Relaxed surfaces of Li2Si2O5 (Imm2)

Miller indices refer to the conventional cell with roughly a = 2.8 Å, b = 14.7 Å, c = 4.6 Å. A slab's termination, or an adsorbate's site, needn't be the most stable one. Unless it was free, the lattice is the bulk crystal's, which may come from another functional.

A (010) slab (4 Li, 10 O and 4 Si atoms), relaxed in r2SCAN:
18
Lattice="2.8306 0 0 0 4.6267 0 0 0 27.2412" pbc="T T F"
Li 1.415 2.32 7.19
O 0 3.325 7.4
O 1.415 0.762 8.215
Si 0 4.507 8.429
O 0 4.077 9.995
Si 0 0.149 11.46
O 1.415 1.056 11.531
O 0 3.758 12.675
Li 1.415 2.533 12.897
Li 0 0.219 14.345
O 1.415 1.444 14.566
O 0 3.37 15.71
Si 1.415 2.462 15.781
O 1.415 1.764 17.246
Si 1.415 2.193 18.812
O 0 3.075 19.026
O 1.415 1.012 19.841
Li 0 0.007 20.051
